Relaxed structures from a DFT study of Mg on Si's site in Si3N4 (P63/m)

They can include metastable forms, forms that only their symmetry keeps from distorting, and reference structures, such as a clean host or a free molecule. Many lattices were held, and may come from another functional. Learned potentials proposed many of the starting structures, and made any amorphous part.

A supercell with the defect (1 Mg, 48 N and 35 Si atoms, charge -2), relaxed in HSE06:
84
Lattice="3.8027 -6.5865 -5.8122 3.8027 6.5865 -5.8122 7.6055 0 5.8122" pbc="T T T"
N 9.953 -0.211 -9.502
N 6.576 2.177 -9.452
N 6.282 -1.945 -9.437
Si 5.39 -1.526 -8.008
Si 10.012 -1.115 -8.011
N 5.239 0.207 -7.991
Si 7.384 2.687 -8.002
N 10.035 -0.074 -6.739
N 6.204 -1.992 -6.559
Si 9.826 1.552 -6.575
Si 7.808 -2.688 -6.52
Si 5.197 1.144 -6.54
N 6.595 2.174 -6.538
N 5.174 -4.613 -5.097
Si 3.587 -3.916 -5.092
N 8.506 -2.26 -5.083
N 11.574 -2.317 -5.097
N 3.805 -2.202 -5.069
Si 5.408 -1.538 -5.088
Si 13.025 -1.547 -5.09
Mg 10.066 -1.093 -5.089
N 5.233 0.196 -5.084
N 12.82 0.201 -5.086
N 9.001 1.993 -5.082
Si 7.415 2.669 -5.082
N 4.837 4.372 -5.093
N 7.605 4.392 -5.094
Si 6.214 5.421 -5.103
Si 6.002 -5.073 -3.633
N 7.59 -4.42 -3.592
Si 7.805 -2.687 -3.647
N 6.204 -1.984 -3.616
N 2.42 -0.218 -3.609
Si 5.201 1.149 -3.63
Si 12.763 1.152 -3.637
Si 9.824 1.549 -3.589
N 3.814 2.182 -3.642
N 6.603 2.172 -3.626
N 11.42 2.237 -3.634
Si 4.034 3.902 -3.62
N 10.049 -0.076 -3.435
N 5.174 -4.531 -2.211
Si 11.189 -3.906 -2.193
N 3.79 -2.188 -2.157
N 8.621 -2.169 -2.179
N 11.404 -2.197 -2.173
Si 5.387 -1.528 -2.175
Si 2.421 -1.157 -2.171
Si 10.027 -1.126 -2.169
N 5.215 0.198 -2.179
Si 7.392 2.71 -2.158
N 4.839 4.382 -2.174
N 7.598 4.419 -2.21
Si 9.195 5.073 -2.171
N 8.991 2.062 -2.137
N 3.788 2.166 -0.768
Si 8.962 -5.43 -0.723
N 10.386 -4.413 -0.732
N 7.618 -4.346 -0.708
Si 7.829 -2.647 -0.728
N 6.232 -1.954 -0.719
N 2.37 -0.212 -0.733
N 10.017 -0.221 -0.685
Si 5.183 1.158 -0.728
Si 2.203 1.516 -0.736
Si 9.822 1.496 -0.723
N 6.594 2.151 -0.725
N 11.418 2.18 -0.732
Si 11.629 3.895 -0.734
N 10.089 4.654 -0.744
N 8.624 -2.145 0.735
Si 5.391 -1.514 0.73
Si 10.04 -1.154 0.747
N 5.199 0.207 0.727
N 8.99 1.863 0.736
Si 7.437 2.661 0.727
Si 7.82 -2.654 2.176
N 6.236 -1.948 2.18
Si 5.181 1.158 2.186
Si 9.828 1.502 2.182
N 6.593 2.152 2.175
N 8.638 -2.183 3.629
N 5.232 0.211 3.635
N 8.974 1.962 3.623

A supercell with the defect (1 Mg, 48 N and 35 Si atoms, charge -2), relaxed in PBEsol:
84
Lattice="3.8027 -6.5865 -5.8122 3.8027 6.5865 -5.8122 7.6055 0 5.8122" pbc="T T T"
N 9.947 -0.199 -9.502
N 6.56 2.173 -9.451
N 6.292 -1.952 -9.438
Si 5.397 -1.54 -8.008
Si 10.018 -1.105 -8.013
N 5.239 0.193 -7.992
Si 7.366 2.688 -8.001
N 10.039 -0.061 -6.737
N 6.217 -2.003 -6.558
Si 9.818 1.57 -6.574
Si 7.827 -2.691 -6.52
Si 5.186 1.131 -6.54
N 6.58 2.171 -6.536
N 5.165 -4.601 -5.097
Si 3.57 -3.915 -5.091
N 8.537 -2.261 -5.083
N 11.566 -2.314 -5.1
N 3.807 -2.203 -5.066
Si 5.416 -1.553 -5.087
Si 13.03 -1.557 -5.09
Mg 10.079 -1.074 -5.09
N 5.23 0.182 -5.085
N 12.815 0.189 -5.087
N 8.992 2.006 -5.082
Si 7.397 2.671 -5.081
N 4.853 4.368 -5.095
N 7.603 4.392 -5.093
Si 6.22 5.432 -5.104
Si 5.995 -5.059 -3.632
N 7.589 -4.419 -3.59
Si 7.825 -2.689 -3.646
N 6.219 -1.994 -3.615
N 2.429 -0.204 -3.606
Si 5.191 1.135 -3.631
Si 12.749 1.14 -3.637
Si 9.817 1.566 -3.59
N 3.813 2.181 -3.645
N 6.59 2.166 -3.624
N 11.419 2.239 -3.636
Si 4.049 3.898 -3.623
N 10.059 -0.063 -3.439
N 5.166 -4.515 -2.211
Si 11.173 -3.906 -2.192
N 3.791 -2.188 -2.154
N 8.637 -2.167 -2.179
N 11.405 -2.197 -2.172
Si 5.394 -1.543 -2.174
Si 2.43 -1.144 -2.169
Si 10.038 -1.117 -2.169
N 5.209 0.184 -2.181
Si 7.374 2.712 -2.157
N 4.854 4.378 -2.175
N 7.595 4.421 -2.212
Si 9.2 5.059 -2.169
N 8.983 2.079 -2.138
N 3.788 2.167 -0.77
Si 8.95 -5.442 -0.724
N 10.371 -4.416 -0.731
N 7.617 -4.344 -0.706
Si 7.844 -2.646 -0.727
N 6.242 -1.962 -0.718
N 2.37 -0.197 -0.731
N 10.027 -0.21 -0.685
Si 5.173 1.144 -0.729
Si 2.196 1.531 -0.735
Si 9.814 1.508 -0.725
N 6.582 2.144 -0.724
N 11.416 2.179 -0.734
Si 11.644 3.892 -0.736
N 10.1 4.651 -0.742
N 8.638 -2.137 0.734
Si 5.395 -1.528 0.731
Si 10.051 -1.141 0.749
N 5.19 0.194 0.726
N 8.975 1.865 0.735
Si 7.418 2.662 0.727
Si 7.835 -2.653 2.176
N 6.245 -1.955 2.181
Si 5.171 1.145 2.185
Si 9.821 1.515 2.182
N 6.58 2.148 2.175
N 8.653 -2.182 3.628
N 5.228 0.198 3.633
N 8.965 1.973 3.623

A supercell with the defect (1 Mg, 48 N and 35 Si atoms, charge -2), relaxed in RPBE:
84
Lattice="3.8027 -6.5865 -5.8122 3.8027 6.5865 -5.8122 7.6055 0 5.8122" pbc="T T T"
N 9.941 -0.201 -9.502
N 6.565 2.169 -9.451
N 6.294 -1.945 -9.438
Si 5.398 -1.537 -8.008
Si 10.014 -1.105 -8.012
N 5.243 0.196 -7.992
Si 7.369 2.687 -8.001
N 10.03 -0.065 -6.736
N 6.217 -1.998 -6.558
Si 9.818 1.566 -6.575
Si 7.825 -2.688 -6.518
Si 5.189 1.133 -6.54
N 6.585 2.167 -6.537
N 5.165 -4.604 -5.098
Si 3.573 -3.917 -5.091
N 8.534 -2.254 -5.083
N 11.57 -2.316 -5.101
N 3.807 -2.203 -5.067
Si 13.031 -1.555 -5.09
Si 5.416 -1.55 -5.087
Mg 10.081 -1.076 -5.09
N 5.235 0.184 -5.085
N 12.814 0.19 -5.087
N 8.991 1.999 -5.082
Si 7.401 2.669 -5.081
N 4.85 4.369 -5.095
N 7.604 4.392 -5.092
Si 6.218 5.431 -5.103
Si 5.995 -5.061 -3.633
N 7.589 -4.418 -3.592
Si 7.823 -2.686 -3.648
N 6.219 -1.989 -3.615
N 2.425 -0.207 -3.606
Si 5.193 1.137 -3.631
Si 12.752 1.141 -3.637
Si 9.816 1.561 -3.59
N 3.812 2.181 -3.644
N 6.594 2.163 -3.623
N 11.418 2.239 -3.636
Si 4.047 3.9 -3.622
N 10.051 -0.067 -3.44
N 5.166 -4.518 -2.211
Si 11.175 -3.907 -2.192
N 3.791 -2.188 -2.154
N 8.633 -2.164 -2.18
N 11.405 -2.197 -2.175
Si 5.394 -1.54 -2.174
Si 2.427 -1.146 -2.169
Si 10.035 -1.118 -2.17
N 5.213 0.186 -2.18
Si 7.377 2.711 -2.156
N 4.851 4.38 -2.174
N 7.595 4.422 -2.21
Si 9.2 5.063 -2.169
N 8.984 2.077 -2.137
N 3.788 2.167 -0.769
Si 8.952 -5.44 -0.724
N 10.375 -4.419 -0.731
N 7.616 -4.344 -0.706
Si 7.841 -2.645 -0.728
N 6.242 -1.956 -0.717
N 2.365 -0.2 -0.731
N 10.023 -0.212 -0.685
Si 5.175 1.146 -0.729
Si 2.196 1.529 -0.735
Si 9.814 1.505 -0.724
N 6.585 2.142 -0.724
N 11.416 2.179 -0.733
Si 11.642 3.893 -0.736
N 10.103 4.658 -0.743
N 8.633 -2.135 0.734
Si 5.396 -1.525 0.732
Si 10.048 -1.143 0.749
N 5.193 0.197 0.727
N 8.974 1.857 0.736
Si 7.422 2.66 0.727
Si 7.832 -2.652 2.175
N 6.245 -1.949 2.181
Si 5.173 1.148 2.185
Si 9.82 1.511 2.182
N 6.583 2.146 2.175
N 8.649 -2.181 3.628
N 5.231 0.201 3.634
N 8.964 1.968 3.622
